Relaxed surfaces of SnNi2O4 (Fd-3m)

Miller indices refer to the conventional cell with roughly a = 8.6 Å. A slab's termination, or an adsorbate's site, needn't be the most stable one. Unless it was free, the lattice is the bulk crystal's, which may come from another functional.

A (110) slab (32 Ni, 64 O and 16 Sn atoms), relaxed in r2SCAN+U:
112
Lattice="8.5497 0 0 0 12.0911 0 0 0 26.5687" pbc="T T F"
O 6.181 1.12 7.428
O 6.181 7.166 7.428
Ni 4.381 0.107 7.546
O 2.542 5.845 7.545
Ni 4.381 6.153 7.546
O 2.542 11.89 7.545
O 5.616 4.601 7.904
O 5.616 10.646 7.904
Sn 5.672 2.724 8.539
Sn 5.672 8.769 8.539
O 8.447 4.305 8.645
Sn 7.271 5.883 8.642
O 8.447 10.351 8.645
Sn 7.271 11.928 8.642
Ni 2 1.319 8.789
Ni 1.813 4.619 8.768
Ni 2 7.365 8.789
Ni 1.813 10.664 8.768
O 0.042 1.299 8.911
O 4.032 1.61 8.857
O 0.042 7.344 8.911
O 4.032 7.655 8.857
O 1.943 3.017 10.016
O 1.943 9.063 10.016
Ni 8.442 2.915 10.162
O 2.19 5.962 10.244
Ni 8.442 8.961 10.162
O 2.19 12.007 10.244
O 6.192 0.013 10.34
Ni 4.184 0.123 10.341
O 6.412 2.966 10.334
O 6.192 6.059 10.34
Ni 4.184 6.169 10.341
O 6.412 9.011 10.334
Sn 3.075 3.053 11.651
O 8.37 4.406 11.68
Ni 6.31 4.529 11.712
O 4.253 4.637 11.677
Sn 3.075 9.098 11.651
O 8.37 10.451 11.68
Ni 6.31 10.574 11.712
O 4.253 10.683 11.677
O 4.238 1.462 11.804
Ni 6.327 1.501 11.755
O 8.386 1.611 11.783
Sn 0.921 6.028 11.77
O 4.238 7.508 11.804
Ni 6.327 7.546 11.755
O 8.386 7.656 11.783
Sn 0.921 12.074 11.77
O 6.384 3.025 13.129
O 6.384 9.071 13.129
O 6.244 0.001 13.184
Ni 8.449 3.031 13.221
O 6.244 6.047 13.184
Ni 8.449 9.077 13.221
O 2.109 0.002 13.347
Ni 4.174 0.008 13.256
O 1.97 3.024 13.293
O 2.109 6.048 13.347
Ni 4.174 6.054 13.256
O 1.97 9.069 13.293
Sn 5.195 3.005 14.707
Ni 2.052 4.523 14.722
O 8.513 4.485 14.673
O 4.111 4.633 14.693
Sn 5.195 9.051 14.707
O 8.513 10.53 14.673
Ni 2.052 10.569 14.722
O 4.111 10.679 14.693
Sn 7.35 0.029 14.826
O 4.095 1.383 14.797
Ni 2.035 1.506 14.764
O 8.527 1.614 14.799
Sn 7.35 6.075 14.826
O 4.095 7.428 14.797
Ni 2.035 7.551 14.764
O 8.527 7.66 14.799
O 1.917 3.036 16.137
Ni 8.459 3.145 16.136
O 2.136 5.988 16.143
O 1.917 9.081 16.137
Ni 8.459 9.191 16.136
O 2.136 12.034 16.143
O 6.464 2.938 16.233
O 6.464 8.984 16.233
Ni 4.167 5.938 16.315
Ni 4.167 11.984 16.315
O 6.217 6.039 16.461
O 6.217 12.085 16.461
O 4.316 4.322 17.566
O 8.306 4.632 17.619
O 4.316 10.367 17.566
O 8.306 10.678 17.619
Ni 6.087 1.596 17.709
Ni 6.274 4.342 17.688
Ni 6.087 7.641 17.709
Ni 6.274 10.387 17.688
O 4.171 1.282 17.832
Sn 2.996 2.86 17.835
O 4.171 7.328 17.832
Sn 2.996 8.905 17.835
Sn 1.396 5.746 17.938
Sn 1.396 11.792 17.938
O 1.34 1.578 18.572
O 1.34 7.623 18.572
O 6.815 2.821 18.932
Ni 0.105 3.13 18.931
O 6.815 8.867 18.932
Ni 0.105 9.175 18.931
O 1.904 4.143 19.049
O 1.904 10.188 19.049

A (311) slab (32 Ni, 64 O and 16 Sn atoms), relaxed in r2SCAN+U:
112
Lattice="10.4712 0 0 -3.4904 11.5764 0 0 0 24.5913" pbc="T T F"
Ni 6.177 0.284 7.482
O 7.341 4.841 7.632
O 6.195 8.727 7.637
O 7.002 1.95 7.65
O 4.3 10.936 7.659
O 0.787 5.008 7.835
O -0.93 10.737 7.82
O 1.853 2.15 7.95
O 0.145 7.928 8.037
Sn -1.083 4.558 8.184
Sn -2.735 10.078 8.212
Ni 3.242 0.994 8.448
Ni 8.626 1.027 8.442
Ni 2.454 3.92 8.426
Ni 1.634 6.787 8.453
Ni 7.258 6.927 8.543
Ni 0.682 9.666 8.471
Sn 6.224 3.473 8.642
Sn 4.532 9.257 8.675
O 3.335 5.726 8.834
O 4.327 2.949 8.901
O 1.526 11.523 8.924
O 10.3 0.043 9.045
O 9.469 2.765 9.038
O 2.679 8.626 8.957
O -1.668 5.995 9.388
O -2.427 8.554 9.4
Ni 0.829 1.834 9.598
Ni -0.708 7.674 9.841
O 6.158 6.603 10.191
O 7.884 0.787 10.311
O 1.766 3.557 10.307
O 2.6 0.875 10.355
O 1.005 6.705 10.377
O 0.195 9.47 10.418
O 7.013 3.714 10.455
Sn 4.273 6.028 10.535
O 5.336 9.481 10.486
Sn 6.023 0.229 10.673
Ni 3.484 2.641 10.938
Ni 8.675 2.62 10.973
Ni 1.86 8.432 11.009
Ni 6.094 11.302 10.997
Ni 7.82 5.552 11.078
Ni 7.004 8.393 11.105
Sn 0.82 4.976 11.287
Sn -0.859 10.793 11.433
O -0.115 1.549 11.461
O 4.342 4.379 11.639
O -1.794 7.349 11.645
O 5.135 1.659 11.678
O -1.033 4.403 11.666
O 3.515 7.444 11.7
O -2.733 10.248 11.72
O 2.673 10.163 11.735
Ni 6.058 3.434 12.267
Ni 4.413 9.191 12.322
O 2.731 2.378 12.869
O 7.798 2.46 12.856
O 6.957 5.179 12.894
O 1.034 8.219 12.926
O 5.337 10.966 12.913
O 1.796 5.274 12.954
O 6.13 8.246 12.95
O 0.118 11.076 13.134
Sn 0.859 1.83 13.164
Sn -0.817 7.645 13.312
Ni 3.475 4.229 13.488
Ni 2.651 7.073 13.519
Ni 4.373 1.326 13.593
Ni 8.614 4.19 13.582
Ni 1.801 9.999 13.62
Ni 6.992 9.983 13.651
Sn 7.935 0.816 13.919
O 5.14 3.143 14.103
Sn 6.198 6.598 14.055
O 3.463 8.91 14.136
O 0.893 0.171 14.239
O -0.196 3.156 14.175
O -1.004 5.916 14.219
O 6.073 0.259 14.278
O -1.766 9.067 14.285
O 4.315 6.018 14.398
Ni 0.71 4.951 14.756
Ni -0.824 10.79 14.996
O 2.429 4.069 15.19
O 1.67 6.632 15.21
O 3.66 1.011 15.547
O 7.789 3.998 15.635
O 1.004 9.857 15.554
O 8.946 1.103 15.669
O 6.14 9.681 15.686
O 7.134 6.902 15.758
Sn 5.936 3.368 15.916
Ni 3.219 5.697 16.048
Sn 4.245 9.159 15.951
Ni 0.236 0.05 16.138
Ni 5.33 0.022 16.149
Ni -0.697 2.972 16.119
Ni -1.642 5.834 16.142
Ni -2.462 8.715 16.164
Sn 2.727 2.547 16.386
Sn 1.082 8.065 16.417
O -0.144 4.703 16.56
O -1.851 10.482 16.641
O -0.796 7.619 16.744
O 0.915 1.889 16.758
O 6.171 1.688 16.929
O 3.472 10.688 16.934
O 4.279 3.909 16.952
O 3.141 7.787 16.96
Ni 7.791 0.777 17.113

A (100) slab (16 Ni, 32 O and 8 Sn atoms, net moment 2 μB), relaxed in r2SCAN+U with the first 28 atoms held:
56
Lattice="6.0456 0 0 0 6.0456 0 0 0 30.3806" pbc="T T F"
Sn 1.511 3.023 11.415
O 3.122 0 12.414
O 5.947 0 12.414
Ni 4.534 1.511 12.484
Ni 4.534 4.534 12.484
O 3.122 3.023 12.553
O 5.947 3.023 12.553
Sn 1.511 0 13.552
O 4.534 1.61 14.551
Ni 0 3.023 14.621
Ni 3.023 3.023 14.621
O 4.534 4.435 14.551
O 1.511 1.61 14.691
O 1.511 4.435 14.691
Sn 4.534 0 15.69
O 0.099 3.023 16.689
O 2.924 3.023 16.689
O 0.099 0 16.828
O 2.924 0 16.828
Ni 1.511 1.511 16.758
Ni 1.511 4.534 16.758
Sn 4.534 3.023 17.827
O 1.511 1.413 18.826
O 1.511 4.633 18.826
Ni 0 0 18.896
Ni 3.023 0 18.896
O 4.534 1.413 18.966
O 4.534 4.633 18.966
Sn 4.534 0 7.017
O 0.128 3.023 8.134
O 2.895 3.023 8.134
O 0.106 0 8.251
O 2.917 0 8.251
Ni 1.511 1.544 8.306
Ni 1.511 4.502 8.306
Sn 4.534 3.023 9.24
Ni 3.038 0 10.337
Ni 6.03 0 10.337
O 1.511 1.398 10.301
O 1.511 4.647 10.301
O 4.534 1.42 10.408
O 4.534 4.626 10.408
Sn 1.511 3.023 19.931
O 3.115 0 21.008
O 5.953 0 21.008
O 3.137 3.023 21.019
O 5.932 3.023 21.019
Ni 4.534 1.507 21.052
Ni 4.534 4.538 21.052
Sn 1.511 0 22.178
O 4.534 1.871 23.046
Ni 0.003 3.023 23.02
Ni 3.02 3.023 23.02
O 4.534 4.175 23.046
O 1.511 1.744 23.142
O 1.511 4.302 23.142

A (210) slab (24 Ni, 48 O and 12 Sn atoms), relaxed in r2SCAN+U with the first 34 atoms held:
84
Lattice="8.5497 0 0 4.2749 9.5589 0 0 0 25.9381" pbc="T T F"
O 8.62 3.792 10.964
O 10.757 8.697 11.026
Ni 2.137 3.824 11.057
O 6.342 8.509 11.089
Ni 4.275 8.603 11.057
O 4.205 3.855 11.151
Sn 9.618 7.169 11.535
O 8.48 0.925 11.919
Ni 6.412 0.956 12.013
O 10.757 5.642 12.044
Ni 4.275 5.735 12.013
O 6.342 5.829 11.982
O 4.345 0.987 12.107
Sn 7.481 4.301 12.491
O 2.207 2.961 12.938
O 4.345 7.616 12.875
O 6.342 2.774 13
Ni 4.275 2.868 12.969
Ni 6.412 7.647 12.969
O 8.48 7.678 13.063
Sn 1.069 1.434 13.447
O 4.205 4.748 13.831
Ni 4.275 0 13.925
O 6.342 0.094 13.894
Ni 2.137 4.779 13.925
O 8.62 4.811 14.019
O 6.482 9.465 13.956
Sn 11.756 8.125 14.403
O 4.345 1.881 14.787
O 6.482 6.785 14.85
Ni 6.412 1.912 14.881
O 10.617 6.597 14.912
Ni 8.55 6.691 14.881
O 8.48 1.943 14.975
O 2.006 0.802 7.035
O 4.234 7.276 7.05
Ni 3.768 1.075 7.513
Sn 5.277 8.816 7.747
O 4.116 2.833 8.046
Ni 2.036 2.931 8.231
O 10.388 7.872 8.246
O 8.708 3.001 8.327
O 6.683 7.629 8.356
Sn 3.186 6.469 8.539
Ni 8.533 7.748 8.453
O 10.694 4.835 8.957
O 4.335 0.097 9.077
Ni 6.399 0 9.22
O 8.424 0.012 9.205
Ni 8.48 4.692 9.173
O 6.48 4.849 9.162
Sn 5.317 3.358 9.559
Ni 8.522 1.943 9.999
O 8.468 6.592 10.042
O 6.448 1.806 10.09
O 2.072 2.044 10.063
Ni 6.378 6.633 10.075
O 4.312 6.747 10.164
Sn 3.145 0.513 10.641
Sn 5.333 5.244 15.368
Ni 6.367 8.579 15.788
O 8.47 8.596 15.77
O 6.456 3.728 15.938
Ni 8.642 3.802 15.912
O 2.199 3.882 15.905
O 4.336 8.667 15.904
Sn 3.234 2.258 16.394
O 1.927 0.79 16.737
Ni 8.522 1.049 16.749
O 8.71 5.752 16.699
Ni 10.735 5.806 16.736
O 6.561 1.104 16.84
O 4.17 5.727 16.867
Sn 9.638 9.166 17.319
Ni 4.191 7.559 17.538
O 8.604 2.774 17.596
O 10.853 7.615 17.669
O 6.078 7.778 17.775
Ni 6.82 3.261 17.871
O 4.129 1.345 17.967
Sn 7.567 6.463 18.162
Ni 6.987 9.504 18.296
O 8.404 8.25 18.74
O 6.76 4.889 18.89

A (100) slab (32 Ni, 64 O and 16 Sn atoms, net moment 4 μB), relaxed in r2SCAN+U with the first 58 atoms held:
112
Lattice="6.0456 0 0 0 12.0911 0 0 0 31.3794" pbc="T T F"
Sn 3.023 4.534 11.415
Sn 3.023 10.58 11.415
O 0 0.099 12.414
O 0 2.924 12.414
O 0 6.144 12.414
O 0 8.97 12.414
Ni 1.511 1.511 12.484
Ni 4.534 1.511 12.484
Ni 1.511 7.557 12.484
Ni 4.534 7.557 12.484
O 3.023 0.099 12.553
O 3.023 2.924 12.553
O 3.023 6.144 12.553
O 3.023 8.97 12.553
Sn 0 4.534 13.552
Sn 0 10.58 13.552
Ni 3.023 0 14.621
O 1.61 1.511 14.551
O 4.435 1.511 14.551
Ni 3.023 3.023 14.621
Ni 3.023 6.046 14.621
O 1.61 7.557 14.551
O 4.435 7.557 14.551
Ni 3.023 9.068 14.621
O 1.61 4.534 14.691
O 4.435 4.534 14.691
O 1.61 10.58 14.691
O 4.435 10.58 14.691
Sn 0 1.511 15.69
Sn 0 7.557 15.69
O 3.023 3.122 16.689
O 3.023 5.947 16.689
O 3.023 9.167 16.689
O 3.023 11.992 16.689
O 0 3.122 16.828
Ni 1.511 4.534 16.758
Ni 4.534 4.534 16.758
O 0 5.947 16.828
O 0 9.167 16.828
Ni 1.511 10.58 16.758
Ni 4.534 10.58 16.758
O 0 11.992 16.828
Sn 3.023 1.511 17.827
Sn 3.023 7.557 17.827
O 1.413 4.534 18.826
O 4.633 4.534 18.826
O 1.413 10.58 18.826
O 4.633 10.58 18.826
Ni 0 0 18.896
Ni 0 3.023 18.896
Ni 0 6.046 18.896
Ni 0 9.068 18.896
O 1.413 1.511 18.966
O 4.633 1.511 18.966
O 1.413 7.557 18.966
O 4.633 7.557 18.966
Sn 3.023 4.534 19.965
Sn 3.023 10.58 19.965
Sn 0 1.511 6.985
O 3.023 3.166 8.153
O 3.023 5.812 8.219
O 3.023 9.302 8.219
O 3.023 11.948 8.153
O 0 3.104 8.261
Ni 1.515 4.509 8.328
Ni 4.531 4.509 8.328
O 0 5.698 8.327
O 0 9.416 8.327
Ni 1.515 10.605 8.328
Ni 4.531 10.605 8.328
O 0 12.01 8.261
Sn 3.023 7.557 9.171
Sn 3.023 1.511 9.26
O 1.395 4.494 10.321
O 4.651 4.494 10.321
Ni 0 6.06 10.288
Ni 0 9.054 10.288
O 1.395 10.619 10.321
O 4.651 10.619 10.321
Ni 0 0.022 10.362
O 1.418 1.511 10.409
O 4.628 1.511 10.409
Ni 0 3.001 10.362
O 1.428 7.557 10.372
O 4.617 7.557 10.372
O 0 0.121 20.971
O 3.023 0.114 21.043
Ni 1.512 1.511 21.048
Ni 4.534 1.511 21.048
O 0 2.901 20.971
O 3.023 2.909 21.043
O 0 6.105 21.018
Ni 1.487 7.557 21.048
Ni 4.559 7.557 21.048
O 0 9.009 21.018
O 3.023 6.169 21.069
O 3.023 8.945 21.069
Sn 0 4.465 22.165
Sn 0 10.649 22.165
Ni 3.023 0.028 23.048
Ni 3.023 2.995 23.048
O 1.851 1.511 23.058
O 4.195 1.511 23.058
Ni 3.023 5.999 23.054
O 1.627 7.557 23.139
O 4.418 7.557 23.139
Ni 3.023 9.115 23.054
O 1.704 4.463 23.187
O 4.342 4.463 23.187
O 1.704 10.65 23.187
O 4.342 10.65 23.187
Sn 0 7.557 24.365

A (311) slab (32 Ni, 64 O and 16 Sn atoms), relaxed in r2SCAN+U with the first 46 atoms held:
112
Lattice="10.4712 0 0 -3.4904 11.5764 0 0 0 24.0101" pbc="T T F"
O 3.547 0.966 10.299
O 2.618 4.05 10.299
O 7.968 3.981 10.341
O 1.802 6.755 10.299
O 0.873 9.838 10.299
O 6.222 9.769 10.341
O 8.783 1.07 10.468
O 7.038 6.858 10.468
Sn 6.108 3.42 10.685
Sn 4.363 9.208 10.685
Ni 0 0 11.007
Ni 5.236 0 11.007
Ni -0.873 2.894 11.007
Ni -1.745 5.788 11.007
Ni 3.49 5.788 11.007
Ni -2.618 8.682 11.007
Sn 2.618 2.368 11.329
Sn 0.873 8.156 11.329
O -0.057 4.719 11.546
O -1.802 10.507 11.546
O 6.108 1.738 11.714
O 0.759 1.807 11.672
O 5.179 4.822 11.714
O 4.363 7.527 11.714
O -0.987 7.595 11.672
O 3.433 10.61 11.714
Ni 7.853 0.789 12.296
Ni 6.108 6.577 12.296
O 8.783 2.545 12.877
O 2.732 5.559 12.919
O 7.853 5.628 12.877
O 7.038 8.333 12.877
O 0.987 11.348 12.919
O 6.108 11.416 12.877
O 3.547 2.648 13.045
O 1.802 8.436 13.045
Sn 0.873 4.999 13.262
Sn -0.873 10.787 13.262
Ni 0 1.579 13.585
Ni 5.236 1.579 13.585
Ni 4.363 4.473 13.585
Ni -1.745 7.367 13.585
Ni 3.49 7.367 13.585
Ni 2.618 10.261 13.585
Sn 7.853 3.946 13.907
Sn 6.108 9.735 13.907
Ni 6.312 3.492 7.503
Ni 4.567 9.281 7.503
O 7.893 2.495 7.685
O 7.091 5.192 7.685
O 6.148 8.283 7.685
O 5.345 10.98 7.685
O 2.801 2.422 7.823
O 1.056 8.21 7.823
Sn 0.905 1.842 7.941
O 1.86 5.3 7.944
Sn -0.84 7.631 7.941
O 0.114 11.088 7.944
Ni 4.237 1.241 8.443
Ni 3.34 4.206 8.444
Ni 2.491 7.029 8.443
Ni 1.594 9.994 8.444
Ni 8.75 4.216 8.487
Ni 7.004 10.004 8.487
Sn 7.899 0.808 8.722
Sn 6.153 6.596 8.722
O 5.149 3.137 8.94
O 3.404 8.925 8.94
O 6.022 0.239 8.999
O 4.277 6.027 8.999
O 0.859 0.154 9.104
O -0.068 3.223 9.103
O -0.886 5.942 9.104
O -1.813 9.012 9.103
Ni 0.866 4.992 9.629
Ni -0.879 10.78 9.629
O 6.925 0.527 14.13
O 5.18 6.316 14.13
O 1.731 0.699 14.202
O 0.924 3.267 14.172
O 5.975 3.424 14.196
O -0.014 6.487 14.201
O -0.822 9.055 14.173
O 4.23 9.212 14.197
Ni 2.62 2.307 14.809
Ni 0.875 8.096 14.81
O 3.479 3.909 15.325
O 1.734 9.697 15.325
O 9.063 4.31 15.426
O 7.316 10.097 15.427
O 4.439 1.426 15.474
O 2.693 7.214 15.474
O 9.626 1.286 15.666
O 7.881 7.075 15.666
Sn 7.647 1.05 15.946
Sn 5.902 6.838 15.947
Ni 0.138 3.188 16.024
Ni -1.607 8.976 16.024
Ni 1.009 0.274 16.051
Ni 5.232 3.252 16.078
Ni -0.736 6.062 16.05
Ni 3.487 9.039 16.078
O 1.707 2.072 16.419
Sn 2.836 5.461 16.39
O -0.038 7.861 16.419
Sn 1.091 11.249 16.389
O 6.911 2.644 16.732
O 0.95 4.985 16.652
O 5.164 8.43 16.736
O -0.795 10.773 16.653
O 4.828 5.393 16.935
O 3.082 11.183 16.936

A (221) slab (32 Ni, 64 O and 16 Sn atoms), relaxed in r2SCAN+U:
112
Lattice="6.0456 0 0 0 18.1367 0 0 0 25.8193" pbc="T T F"
O 2.978 3.1 7.507
O 4.385 12.391 7.547
Sn 3.045 17.602 7.513
Ni 4.219 7.617 7.612
O 1.296 11.279 7.592
O 4.305 9.454 7.901
O 1.495 0.513 8.114
O 4.565 0.548 8.107
Ni 2.938 4.848 8.126
Sn 3.123 10.992 8.233
Ni 3.45 14.054 8.218
O 5.839 7.175 8.484
O 2.838 6.808 8.555
Ni 1.59 2.384 8.695
Ni 4.392 2.407 8.691
O 3.123 15.919 8.712
Sn 0.103 12.472 8.794
O 6.017 16.122 8.953
O 1.733 13.624 9.222
Ni 5.832 9.067 9.302
Ni 0 18.045 9.284
O 1.481 4.432 9.387
O 4.426 4.434 9.375
Sn 5.977 5.599 9.685
O 4.733 13.725 9.659
O 6.016 1.964 9.885
Ni 1.534 15.592 10.019
O 2.996 2.133 10.143
O 5.952 10.932 10.059
Ni 4.64 15.654 10.149
O 3.007 11.149 10.198
Sn 2.904 7.53 10.423
O 1.297 8.636 10.642
Ni 2.972 4.018 10.844
O 4.532 8.59 10.764
Ni 3.072 13.111 10.822
O 1.408 17.537 10.795
O 4.635 17.561 10.824
Sn 3.003 0.458 11.181
O 3.099 15.102 11.349
Ni 1.454 10.578 11.422
Ni 4.491 10.568 11.466
O 0.07 15.251 11.512
O 2.959 5.934 11.57
O 6 6.107 11.593
Sn 6.002 2.506 11.788
O 1.59 12.52 12.128
Ni 5.982 8.075 12.169
O 4.439 12.487 12.204
Ni 0.002 17.163 12.233
O 1.548 3.588 12.253
O 4.41 3.587 12.269
Sn 6.031 13.588 12.553
O 6.013 10.033 12.734
O 2.966 10.135 12.814
Ni 1.456 5.535 12.912
Ni 4.48 5.546 12.906
O 5.995 0.952 13.01
O 2.995 1.049 13.08
Sn 3.015 15.636 13.274
Ni 2.962 3.011 13.648
O 1.384 7.498 13.551
O 4.57 7.495 13.566
Ni 3.025 12.061 13.599
O 1.42 16.733 13.618
O 4.618 16.702 13.7
Sn 2.978 8.578 14.031
O 2.977 4.978 14.225
O 5.982 5.151 14.253
O 3.102 13.974 14.311
Ni 1.477 0.514 14.354
Ni 4.483 0.504 14.396
O 0.07 14.119 14.477
Sn 6.033 10.626 14.63
Ni 5.992 7.07 14.975
O 1.618 11.648 15.015
O 4.437 11.676 15.034
Ni 0.055 16.116 15.006
O 1.516 2.495 15.055
O 4.321 2.448 15.176
Sn 5.93 3.55 15.392
O 6.038 18.08 15.624
O 6.012 8.954 15.675
Ni 1.624 13.572 15.68
O 2.939 0.154 15.761
Ni 4.557 13.628 15.806
O 2.987 9.106 15.941
Sn 2.948 5.481 16.132
O 1.723 15.509 16.163
O 1.396 6.644 16.447
O 4.497 6.648 16.437
Ni 2.816 2.017 16.518
Ni 3.029 11.179 16.556
O 4.771 15.606 16.606
O 3.014 13.102 16.882
Sn 3.138 16.755 17.031
Ni 1.361 8.659 17.123
Ni 4.605 8.688 17.119
O 0.103 13.303 17.117
O 2.809 3.908 17.335
O 5.858 4.269 17.267
Sn 0.11 0.094 17.589
Ni 0.442 15.172 17.604
Ni 5.948 6.214 17.688
O 1.538 10.512 17.714
O 4.507 10.558 17.71
O 1.294 1.632 17.918
Ni 1.188 3.467 18.213
O 4.326 17.956 18.23
O 5.992 7.974 18.3
Sn 0.021 11.613 18.282
O 1.371 16.834 18.281
